Relaxed structures: In0.25Al0.375Ga0.375As/In0.4375Ga0.5625As0.5625P0.4375 on InP(001)

Each layer is strained to the substrate's lattice, and an alloy is one quasirandom cell.

A superlattice of the two layers (Al11As38Ga22In15P10), relaxed in r2SCAN:
96
Lattice="8.3226 0 0 0 8.3226 0 0 0 33.7552" pbc="T T T"
Al 4.198 4.202 0.634
Al 8.286 4.244 0.589
In 8.284 8.257 0.697
Al 4.203 8.283 0.759
As 2.07 4.266 1.909
As 6.253 4.196 2.04
As 2.164 8.219 2.124
As 6.16 8.309 2.258
In 2.082 2.148 3.472
Al 6.238 2.153 3.492
Ga 2.092 6.172 3.487
Al 6.232 6.184 3.527
As 4.253 2.193 4.937
As 8.229 2.183 4.933
As 0.008 6.139 4.866
As 4.154 6.127 4.882
Ga 4.171 4.174 6.375
Ga 8.31 4.177 6.374
In 4.172 8.308 6.37
In 8.311 8.306 6.375
As 2.09 4.16 7.746
As 6.23 4.17 7.767
As 2.08 0.003 7.94
As 6.241 8.318 7.965
Ga 2.092 2.138 9.211
Al 6.227 2.134 9.216
Ga 2.093 6.188 9.208
Ga 6.228 6.186 9.207
As 8.31 6.122 10.538
As 4.158 2.117 10.62
As 8.32 2.209 10.55
As 4.173 6.207 10.603
Al 4.171 8.312 11.937
Al 4.171 4.174 12.027
Al 8.308 4.175 12.031
In 8.301 8.318 11.972
As 6.114 0.014 13.439
As 6.238 4.15 13.44
As 2.08 4.251 13.367
As 2.192 8.236 13.366
In 2.12 2.069 14.847
Al 6.201 2.062 14.839
Ga 2.117 6.258 14.816
Al 6.216 6.261 14.78
As 8.305 6.351 16.111
As 8.221 1.957 16.234
As 4.19 6.242 16.212
As 4.261 2.08 16.36
Ga 4.202 4.21 17.634
In 8.279 4.189 17.61
Ga 4.187 8.271 17.671
Ga 8.287 8.276 17.666
P 2.088 8.225 18.911
As 2.177 4.255 18.995
P 6.223 8.289 19.017
As 6.141 4.178 19.127
Ga 2.083 6.306 20.347
In 2.134 2.018 20.371
Ga 6.186 1.996 20.371
Ga 6.241 6.313 20.408
P 0.015 6.273 21.595
As 8.217 2.062 21.724
As 4.149 6.28 21.799
As 4.264 2.049 21.922
In 8.288 4.254 23.148
Ga 4.197 4.207 23.22
In 0.013 8.241 23.206
Ga 4.147 8.281 23.261
As 2.158 4.168 24.603
P 2.176 8.302 24.576
As 6.167 4.289 24.721
As 6.149 8.204 24.681
In 2.096 2.008 26.102
In 6.236 2.055 26.14
In 2.129 6.3 26.142
Ga 6.195 6.283 26.19
P 8.222 6.353 27.47
P 0.014 1.948 27.576
P 4.263 6.268 27.606
As 4.154 2.06 27.726
In 8.298 4.181 28.848
Ga 4.194 4.254 28.922
Ga 8.288 8.277 28.913
Ga 4.193 8.233 29.01
P 2.058 8.188 30.207
As 2.168 4.284 30.276
P 6.262 8.305 30.306
As 6.16 4.163 30.366
In 2.114 2.016 31.61
Ga 6.211 2.012 31.65
Ga 2.051 6.3 31.673
Ga 6.273 6.296 31.655
P 8.306 6.185 32.942
As 8.235 2.152 33.034
As 4.184 6.292 33.039
As 4.25 2.034 33.155
